Relaxed structures: Pd(001) on LiNbO3(11−20) (lithium niobate structure)

The metal film is strained to fit the substrate, and the learned potential PET-MAD placed it. DFT then relaxed the substrate's upper half and the film's two nearest planes, with the rest of the film rigid.

The substrate's slab alone (16 Li, 16 Nb and 48 O atoms), relaxed in r2SCAN+rVV10:
80
Lattice="-6.9799 5.4546 0 -8.0101 -5.4546 0 0 0 28.3717" pbc="T T F"
O -12.128 1.416 5.5
O -4.633 1.416 5.5
O -9.131 -0.36 5.59
O -1.636 -0.36 5.59
O -7.332 -2.372 5.725
O -6.816 3.083 5.725
Li -7.872 -4.988 6.167
Li -10.997 0.106 6.216
Li -3.502 0.106 6.216
Li -7.357 0.466 6.167
Nb -5.532 -2.584 6.416
Nb -5.017 2.871 6.416
O -11.084 -1.994 6.51
O -3.589 -1.994 6.51
Nb -9.098 -1.905 6.497
Nb -8.583 3.549 6.497
O -13.32 -0.501 7.259
O -5.825 -0.501 7.259
O -8.891 -3.874 7.388
O -8.376 1.581 7.388
O -5.934 -3.222 8.112
O -8.597 -1.205 8.132
O -5.419 2.232 8.112
O -8.082 4.25 8.132
O -10.86 0.577 8.302
O -3.365 0.577 8.302
Nb -12.874 0.254 8.887
Nb -5.379 0.254 8.887
Nb -9.072 0.672 8.903
Nb -1.577 0.672 8.903
Li -7.661 -2.682 9.07
Li -7.146 2.773 9.07
Li -4.112 -2.791 9.195
Li -3.597 2.664 9.195
O -7.602 -4.854 9.646
O -7.087 0.601 9.646
O -9.742 -3.182 9.889
O -9.227 2.273 9.889
O -12.328 -1.161 9.973
O -4.833 -1.161 9.973
O -9.521 -0.453 10.605
O -2.027 -0.454 10.606
O -12.097 1.546 10.591
O -4.603 1.546 10.591
O -7.314 -2.104 10.941
O -6.798 3.352 10.941
Li -11.356 -0.076 11.331
Li -3.868 -0.082 11.321
Li -14.852 0.06 11.469
Li -7.357 0.06 11.469
Nb -9.316 -2.042 11.612
Nb -8.799 3.413 11.613
Nb -5.605 -2.48 11.683
Nb -5.09 2.975 11.684
O -11.105 -2.156 12.233
O -3.608 -2.159 12.234
O -8.842 -3.92 12.388
O -13.128 -0.486 12.444
O -5.629 -0.488 12.441
O -8.324 1.535 12.388
O -8.662 -1.114 13.121
O -8.146 4.34 13.124
O -6.073 -3.213 13.319
O -5.564 2.24 13.317
O -10.792 0.784 14.047
Nb -8.813 0.85 14.032
O -3.298 0.793 14.048
Nb -1.317 0.853 14.034
Nb -12.74 0.167 14.137
Nb -5.244 0.17 14.136
Li -10.666 2.881 14.348
Li -11.176 -2.573 14.354
Li -7.591 -2.105 14.399
Li -7.08 3.335 14.397
O -14.572 0.271 14.801
O -7.079 0.257 14.797
O -9.304 -3.058 14.949
O -8.781 2.389 14.954
O -12.305 -1.264 15.063
O -4.796 -1.258 15.063

The substrate's slab alone (16 Li, 16 Nb and 48 O atoms), relaxed in r2SCAN+rVV10:
80
Lattice="-6.9799 5.4546 0 -8.0101 -5.4546 0 0 0 28.3717" pbc="T T F"
O -12.128 1.416 5.5
O -4.633 1.416 5.5
O -9.131 -0.36 5.59
O -1.636 -0.36 5.59
O -7.332 -2.372 5.725
O -6.816 3.083 5.725
Li -7.872 -4.988 6.167
Li -10.997 0.106 6.216
Li -3.502 0.106 6.216
Li -7.357 0.466 6.167
Nb -5.532 -2.584 6.416
Nb -5.017 2.871 6.416
O -11.084 -1.994 6.51
O -3.589 -1.994 6.51
Nb -9.098 -1.905 6.497
Nb -8.583 3.549 6.497
O -13.32 -0.501 7.259
O -5.825 -0.501 7.259
O -8.891 -3.874 7.388
O -8.376 1.581 7.388
O -5.934 -3.222 8.112
O -8.597 -1.205 8.132
O -5.419 2.232 8.112
O -8.082 4.25 8.132
O -10.86 0.577 8.302
O -3.365 0.577 8.302
Nb -12.874 0.254 8.887
Nb -5.379 0.254 8.887
Nb -9.072 0.672 8.903
Nb -1.577 0.672 8.903
Li -7.661 -2.682 9.07
Li -7.146 2.773 9.07
Li -4.112 -2.791 9.195
Li -3.597 2.664 9.195
O -7.602 -4.854 9.646
O -7.087 0.601 9.646
O -9.742 -3.182 9.889
O -9.227 2.273 9.889
O -12.328 -1.161 9.973
O -4.833 -1.161 9.973
O -9.523 -0.451 10.607
O -2.028 -0.451 10.607
O -12.094 1.546 10.588
O -4.599 1.546 10.588
O -7.318 -2.108 10.934
O -6.803 3.346 10.934
Li -11.361 -0.075 11.334
Li -3.866 -0.075 11.334
Li -14.862 0.057 11.469
Li -7.367 0.057 11.469
Nb -9.32 -2.042 11.612
Nb -8.805 3.413 11.612
Nb -5.61 -2.478 11.676
Nb -5.095 2.976 11.676
O -11.109 -2.153 12.232
O -3.614 -2.153 12.232
O -8.85 -3.921 12.389
O -13.142 -0.487 12.44
O -5.647 -0.487 12.44
O -8.335 1.534 12.389
O -8.651 -1.119 13.12
O -8.136 4.336 13.12
O -6.08 -3.216 13.311
O -5.565 2.238 13.311
O -10.807 0.769 14.044
Nb -8.829 0.846 14.03
O -3.313 0.769 14.044
Nb -1.334 0.846 14.03
Nb -12.757 0.163 14.135
Nb -5.262 0.163 14.135
Li -11.216 -2.595 14.345
Li -10.701 2.86 14.345
Li -7.61 -2.171 14.377
Li -7.094 3.284 14.377
O -7.598 -5.157 14.804
O -7.083 0.298 14.804
O -9.334 -3.063 14.941
O -8.819 2.392 14.941
O -12.337 -1.278 15.057
O -4.842 -1.278 15.057

The strained film alone (44 Pd atoms), relaxed in r2SCAN+rVV10:
44
Lattice="-6.9799 5.4546 0 -8.0101 -5.4546 0 0 0 28.3717" pbc="T T F"
Pd -7.793 -4.862 17.07
Pd -6.878 -2.383 17.07
Pd -9.51 -1.391 17.07
Pd -3.331 -0.895 17.07
Pd -12.141 -0.4 17.07
Pd -5.962 0.096 17.07
Pd -8.594 1.088 17.07
Pd -2.415 1.584 17.07
Pd -11.226 2.08 17.07
Pd -5.047 2.576 17.07
Pd -7.679 3.567 17.07
Pd -8.653 -3.127 19.029
Pd -11.285 -2.135 19.029
Pd -5.106 -1.639 19.029
Pd -7.737 -0.647 19.029
Pd -1.558 -0.152 19.029
Pd -10.369 0.344 19.029
Pd -4.19 0.84 19.029
Pd -13.001 1.336 19.029
Pd -6.822 1.832 19.029
Pd -9.454 2.824 19.029
Pd -5.906 4.311 19.029
Pd -7.795 -4.862 21.013
Pd -6.879 -2.383 21.013
Pd -9.511 -1.391 21.013
Pd -3.332 -0.895 21.013
Pd -12.143 -0.4 21.013
Pd -5.963 0.096 21.013
Pd -8.595 1.088 21.013
Pd -2.416 1.584 21.013
Pd -11.227 2.08 21.013
Pd -5.048 2.576 21.013
Pd -7.68 3.567 21.013
Pd -8.653 -3.127 22.959
Pd -11.284 -2.135 22.959
Pd -5.105 -1.639 22.959
Pd -7.737 -0.648 22.959
Pd -1.558 -0.152 22.959
Pd -10.369 0.344 22.959
Pd -4.19 0.84 22.959
Pd -13.001 1.336 22.959
Pd -6.822 1.832 22.959
Pd -9.453 2.823 22.959
Pd -5.906 4.311 22.959
